Relaxed structures: I4/mmm Ca2ZnN2(110) on P-6m2 GaSe(0001)

2 cells of Ca2ZnN2(110) on 5 of GaSe(0001), with [1-1-1] along [1-100]; the film is strained by +1.4% and −4.3% in the plane and +1.0% along its normal. The learned potential PET-MAD placed the film on the substrate, for up to three pairs of terminations. DFT then relaxed up to 6 Å on each side of the interface, with the rest of the substrate held and the rest of the film rigid, and the same atoms of each slab alone.

The interface (36 Ca, 40 Ga, 36 N, 40 Se and 18 Zn atoms), relaxed in r2SCAN+rVV10:
170
Lattice="0 6.5122 0 -9.3995 -3.2561 0 0 0 67.2" pbc="T T F"
Se -7.521 0.003 7.429
Se -3.761 0.003 7.429
Se -0.001 0.003 7.429
Se -5.641 3.259 7.429
Se -1.881 3.259 7.429
Ga -5.642 -1.083 8.591
Ga -7.522 2.173 8.591
Ga -3.762 2.173 8.591
Ga -0.002 2.173 8.591
Ga -1.882 5.429 8.591
Ga -9.398 -1.086 11.032
Ga -5.639 -1.086 11.032
Ga -7.519 2.171 11.032
Ga -3.759 2.171 11.032
Ga -1.879 5.427 11.032
Se -7.52 0 12.193
Se -3.76 0 12.193
Se 0 0 12.193
Se -5.64 3.256 12.193
Se -1.88 3.256 12.193
Se -7.52 -2.171 15.46
Se -5.64 1.085 15.46
Se -1.88 1.085 15.46
Se -3.76 4.341 15.46
Se 0 4.341 15.46
Ga -7.52 0 16.618
Ga -3.76 0 16.618
Ga 0 0 16.618
Ga -5.64 3.256 16.618
Ga -1.88 3.256 16.618
Ga -7.52 0 19.05
Ga -3.76 0 19.05
Ga 0 0 19.05
Ga -5.64 3.256 19.05
Ga -1.88 3.256 19.05
Se -7.52 -2.171 20.208
Se -5.64 1.085 20.208
Se -1.88 1.085 20.208
Se -3.76 4.341 20.208
Se 0 4.341 20.208
Se -7.52 0 23.475
Se -3.76 0 23.475
Se 0 0 23.475
Se -5.64 3.256 23.475
Se -1.88 3.256 23.475
Ga -5.64 -1.085 24.632
Ga -7.52 2.171 24.632
Ga -3.76 2.171 24.632
Ga 0 2.171 24.632
Ga -1.88 5.427 24.632
Ga -5.64 -1.085 27.063
Ga -7.52 2.171 27.063
Ga -3.76 2.171 27.063
Ga 0 2.171 27.063
Ga -1.88 5.427 27.063
Se -7.52 0 28.221
Se -3.76 0 28.221
Se 0 0 28.221
Se -5.64 3.256 28.221
Se -1.88 3.256 28.221
Se -7.52 -2.171 31.488
Se -5.64 1.085 31.488
Se -1.88 1.085 31.488
Se -3.76 4.341 31.488
Se 0 4.341 31.488
Ga -7.519 0.002 32.641
Ga -5.642 3.257 32.633
Ga 0.001 6.505 32.635
Ga -3.759 0.002 32.653
Ga -1.885 3.254 32.657
Ga -7.517 0.002 35.068
Ga -3.755 0.001 35.101
Ga -9.379 3.259 35.06
Ga -5.65 3.269 35.053
Ga -1.866 3.254 35.107
Se -7.52 -2.164 36.22
Se -9.388 1.085 36.249
Se -5.644 1.103 36.234
Se -1.851 1.068 36.256
Se -3.78 4.338 36.252
Zn -7.485 -2.334 39.392
Zn -2.788 2.547 39.385
Ca -4.32 -1.274 39.455
N -6.737 -0.685 39.477
Ca -1.257 -0.144 39.453
Ca -9.023 0.368 39.453
N -3.537 0.9 39.486
Ca -5.947 1.476 39.456
N -8.233 2.532 39.48
N -2.036 4.192 39.483
N -4.395 -1.504 41.943
N -9.095 0.125 41.945
N -1.179 0.079 41.941
Zn -0.437 1.73 41.935
Zn -5.137 3.358 41.939
Ca -6.696 -0.512 41.964
Ca -3.579 0.717 41.966
N -5.88 1.707 41.951
Ca -8.277 2.345 41.966
Ca -1.996 4.372 41.964
Zn -7.487 -2.341 44.487
Ca -4.34 -1.322 44.485
N -6.747 -0.688 44.485
Ca -1.234 -0.104 44.486
Ca -9.04 0.306 44.485
N -3.527 0.89 44.486
Ca -5.934 1.524 44.486
N -8.226 2.518 44.486
Zn -2.787 2.543 44.487
N -2.048 4.196 44.485
N -4.398 -1.502 47.03
Ca -6.69 -0.508 47.03
N -9.097 0.126 47.03
N -1.177 0.076 47.031
Ca -3.584 0.71 47.031
N -5.877 1.704 47.031
Zn -0.438 1.729 47.032
Ca -8.284 2.338 47.031
Zn -5.137 3.357 47.032
Ca -1.99 4.377 47.03
Zn -7.487 -2.341 49.577
Ca -4.34 -1.322 49.575
N -6.747 -0.688 49.575
Ca -1.234 -0.104 49.576
Ca -9.04 0.306 49.575
N -3.527 0.89 49.576
Ca -5.934 1.524 49.576
N -8.226 2.518 49.576
Zn -2.787 2.543 49.577
N -2.048 4.196 49.575
N -4.398 -1.502 52.12
Ca -6.69 -0.508 52.12
N -9.097 0.126 52.12
N -1.177 0.076 52.121
Ca -3.584 0.71 52.121
N -5.877 1.704 52.121
Zn -0.438 1.729 52.122
Ca -8.284 2.338 52.121
Zn -5.137 3.357 52.122
Ca -1.99 4.377 52.12
Zn -7.487 -2.341 54.667
Ca -4.34 -1.322 54.665
N -6.747 -0.688 54.665
Ca -1.234 -0.104 54.666
Ca -9.04 0.306 54.665
N -3.527 0.89 54.666
Ca -5.934 1.524 54.666
N -8.226 2.518 54.666
Zn -2.787 2.543 54.667
N -2.048 4.196 54.665
N -4.389 -1.509 57.203
Ca -6.692 -0.511 57.178
N -9.089 0.119 57.203
N -1.188 0.082 57.202
Ca -3.583 0.713 57.179
N -5.888 1.71 57.202
Zn -0.437 1.728 57.208
Ca -8.283 2.341 57.179
Zn -5.136 3.356 57.208
Ca -1.992 4.374 57.178
Ca -4.317 -1.272 59.671
N -6.738 -0.696 59.667
Ca -1.256 -0.156 59.673
Ca -9.016 0.357 59.671
N -3.544 0.893 59.668
Ca -5.956 1.472 59.673
N -8.243 2.521 59.668
N -2.038 4.188 59.667
Zn -7.488 -2.343 59.77
Zn -2.788 2.541 59.77

The strained slab of I4/mmm Ca2ZnN2(110) alone (36 Ca, 36 N and 18 Zn atoms), relaxed in r2SCAN+rVV10:
90
Lattice="0 6.5122 0 -9.3995 -3.2561 0 0 0 33.6" pbc="T T F"
Zn -7.492 -2.353 6.587
Zn -2.792 2.531 6.587
Ca -4.327 -1.283 6.696
N -6.747 -0.707 6.703
Ca -1.258 -0.167 6.695
Ca -9.026 0.345 6.696
N -3.537 0.885 6.703
Ca -5.957 1.461 6.695
N -8.237 2.513 6.702
N -2.047 4.178 6.703
N -4.401 -1.513 9.174
Ca -6.703 -0.528 9.19
N -9.1 0.115 9.174
N -1.183 0.066 9.173
Ca -3.58 0.709 9.189
N -5.883 1.694 9.173
Zn -0.442 1.718 9.167
Ca -8.28 2.337 9.189
Zn -5.142 3.347 9.167
Ca -2.003 4.356 9.19
Zn -7.491 -2.35 11.712
Ca -4.344 -1.331 11.71
N -6.752 -0.698 11.71
Ca -1.238 -0.114 11.711
Ca -9.044 0.297 11.71
N -3.531 0.881 11.711
Ca -5.938 1.514 11.711
N -8.231 2.509 11.711
Zn -2.792 2.534 11.712
N -2.052 4.186 11.71
N -4.402 -1.512 14.255
Ca -6.694 -0.517 14.255
N -9.101 0.116 14.255
N -1.181 0.067 14.256
Ca -3.588 0.7 14.256
N -5.881 1.695 14.256
Zn -0.442 1.72 14.257
Ca -8.288 2.328 14.256
Zn -5.141 3.348 14.257
Ca -1.994 4.367 14.255
Zn -7.491 -2.35 16.802
Ca -4.344 -1.331 16.8
N -6.752 -0.698 16.8
Ca -1.238 -0.114 16.801
Ca -9.044 0.297 16.8
N -3.531 0.881 16.801
Ca -5.938 1.514 16.801
N -8.231 2.509 16.801
Zn -2.792 2.534 16.802
N -2.052 4.186 16.8
N -4.402 -1.512 19.346
Ca -6.694 -0.517 19.346
N -9.101 0.116 19.346
N -1.181 0.067 19.346
Ca -3.588 0.7 19.346
N -5.881 1.695 19.346
Zn -0.442 1.72 19.347
Ca -8.288 2.328 19.346
Zn -5.141 3.348 19.347
Ca -1.994 4.367 19.346
Zn -7.491 -2.35 21.892
Ca -4.344 -1.331 21.89
N -6.752 -0.698 21.891
Ca -1.238 -0.114 21.891
Ca -9.044 0.297 21.89
N -3.531 0.881 21.891
Ca -5.938 1.514 21.891
N -8.231 2.509 21.891
Zn -2.792 2.534 21.892
N -2.052 4.186 21.891
N -4.393 -1.518 24.428
Ca -6.696 -0.52 24.403
N -9.093 0.11 24.428
N -1.192 0.072 24.427
Ca -3.587 0.703 24.404
N -5.892 1.7 24.427
Zn -0.441 1.718 24.434
Ca -8.287 2.331 24.404
Zn -5.141 3.346 24.434
Ca -1.996 4.364 24.403
Ca -4.321 -1.281 26.896
N -6.742 -0.706 26.892
Ca -1.26 -0.166 26.898
Ca -9.021 0.347 26.896
N -3.548 0.883 26.893
Ca -5.96 1.462 26.898
N -8.247 2.511 26.893
N -2.042 4.178 26.892
Zn -7.492 -2.353 26.995
Zn -2.792 2.531 26.995

The interface (36 Ca, 40 Ga, 36 N, 40 Se and 18 Zn atoms), relaxed in r2SCAN+rVV10:
170
Lattice="0 6.5122 0 -9.3995 -3.2561 0 0 0 67.2" pbc="T T F"
Se -7.521 -2.167 7.429
Se -5.641 1.089 7.429
Se -1.881 1.089 7.429
Se -3.761 4.345 7.429
Se -0.001 4.345 7.429
Ga -7.522 0.003 8.591
Ga -3.762 0.003 8.591
Ga -0.002 0.003 8.591
Ga -5.642 3.259 8.591
Ga -1.882 3.259 8.591
Ga -9.399 -3.256 11.032
Ga -7.519 0 11.032
Ga -3.759 0 11.032
Ga -5.639 3.256 11.032
Ga -1.879 3.256 11.032
Se -7.52 -2.171 12.193
Se -5.64 1.085 12.193
Se -1.88 1.085 12.193
Se -3.76 4.341 12.193
Se 0 4.341 12.193
Se -7.52 0 15.46
Se -3.76 0 15.46
Se 0 0 15.46
Se -5.64 3.256 15.46
Se -1.88 3.256 15.46
Ga -5.64 -1.085 16.617
Ga -7.52 2.171 16.617
Ga -3.76 2.171 16.617
Ga 0 2.171 16.617
Ga -1.88 5.427 16.617
Ga -5.64 -1.085 19.048
Ga -7.52 2.171 19.048
Ga -3.76 2.171 19.048
Ga 0 2.171 19.048
Ga -1.88 5.427 19.048
Se -7.52 0 20.206
Se -3.76 0 20.206
Se 0 0 20.206
Se -5.64 3.256 20.206
Se -1.88 3.256 20.206
Se -7.52 -2.171 23.473
Se -5.64 1.085 23.473
Se -1.88 1.085 23.473
Se -3.76 4.341 23.473
Se 0 4.341 23.473
Ga -7.52 0 24.631
Ga -3.76 0 24.631
Ga 0 0 24.631
Ga -5.64 3.256 24.631
Ga -1.88 3.256 24.631
Ga -7.52 0 27.063
Ga -3.76 0 27.063
Ga 0 0 27.063
Ga -5.64 3.256 27.063
Ga -1.88 3.256 27.063
Se -7.52 -2.171 28.221
Se -5.64 1.085 28.221
Se -1.88 1.085 28.221
Se -3.76 4.341 28.221
Se 0 4.341 28.221
Se -7.52 0 31.488
Se -3.76 0 31.488
Se 0 0 31.488
Se -5.64 3.256 31.488
Se -1.88 3.256 31.488
Ga -9.398 -1.093 32.635
Ga -5.642 -1.084 32.632
Ga -7.518 2.173 32.641
Ga -3.758 2.173 32.652
Ga -1.885 5.426 32.657
Ga -9.377 -1.079 35.06
Ga -5.647 -1.071 35.052
Ga -7.514 2.177 35.067
Ga -3.752 2.175 35.101
Ga -1.865 5.428 35.108
Se -7.516 0.011 36.22
Se -9.386 3.259 36.248
Se -5.641 3.276 36.234
Se -3.779 0 36.254
Se -1.848 3.242 36.257
Zn -7.472 -0.103 39.392
Zn -2.775 4.779 39.386
N -8.22 -1.75 39.48
N -2.024 -0.087 39.485
Ca -4.307 0.958 39.456
N -6.725 1.545 39.48
Ca -1.243 2.088 39.454
Ca -9.01 2.599 39.456
N -3.525 3.133 39.487
Ca -5.935 3.707 39.455
Zn -5.123 -0.92 41.94
N -4.381 0.731 41.944
N -1.165 2.314 41.942
N -9.081 2.36 41.947
Zn -0.423 3.965 41.937
Ca -8.263 -1.933 41.966
Ca -1.982 0.094 41.966
Ca -6.682 1.723 41.966
Ca -3.565 2.951 41.966
N -5.866 3.942 41.951
N -8.212 -1.758 44.487
Zn -7.473 -0.105 44.488
N -2.034 -0.08 44.486
Ca -4.326 0.914 44.486
N -6.733 1.548 44.486
Ca -1.22 2.131 44.487
Ca -9.026 2.542 44.486
N -3.513 3.126 44.487
Ca -5.92 3.759 44.487
Zn -2.773 4.779 44.488
Ca -8.27 -1.939 47.032
Zn -5.123 -0.919 47.033
Ca -1.976 0.1 47.031
N -4.383 0.734 47.031
Ca -6.676 1.728 47.031
N -1.163 2.312 47.032
N -9.083 2.362 47.031
Ca -3.57 2.945 47.032
N -5.862 3.94 47.032
Zn -0.423 3.965 47.033
N -8.212 -1.758 49.577
Zn -7.473 -0.105 49.578
N -2.034 -0.08 49.576
Ca -4.326 0.914 49.576
N -6.733 1.548 49.576
Ca -1.22 2.131 49.577
Ca -9.026 2.542 49.576
N -3.513 3.126 49.577
Ca -5.92 3.759 49.577
Zn -2.773 4.779 49.578
Ca -8.27 -1.939 52.122
Zn -5.123 -0.919 52.123
Ca -1.976 0.1 52.121
N -4.383 0.734 52.121
Ca -6.676 1.728 52.121
N -1.163 2.312 52.122
N -9.083 2.362 52.121
Ca -3.57 2.945 52.122
N -5.862 3.94 52.122
Zn -0.423 3.965 52.123
N -8.212 -1.758 54.667
Zn -7.473 -0.105 54.668
N -2.034 -0.08 54.666
Ca -4.326 0.914 54.666
N -6.733 1.548 54.666
Ca -1.22 2.131 54.667
Ca -9.026 2.542 54.666
N -3.513 3.126 54.667
Ca -5.92 3.759 54.667
Zn -2.773 4.779 54.668
Ca -8.269 -1.936 57.18
Zn -5.122 -0.921 57.209
Ca -1.978 0.097 57.179
N -4.375 0.727 57.204
Ca -6.678 1.725 57.179
N -1.174 2.317 57.203
N -9.075 2.355 57.204
Ca -3.569 2.948 57.18
N -5.873 3.945 57.203
Zn -0.422 3.964 57.209
N -8.229 -1.756 59.669
N -2.024 -0.089 59.668
Ca -4.303 0.964 59.672
N -6.723 1.539 59.668
Ca -1.242 2.079 59.674
Ca -9.002 2.592 59.672
N -3.529 3.128 59.669
Ca -5.942 3.707 59.674
Zn -7.474 -0.108 59.77
Zn -2.774 4.776 59.77
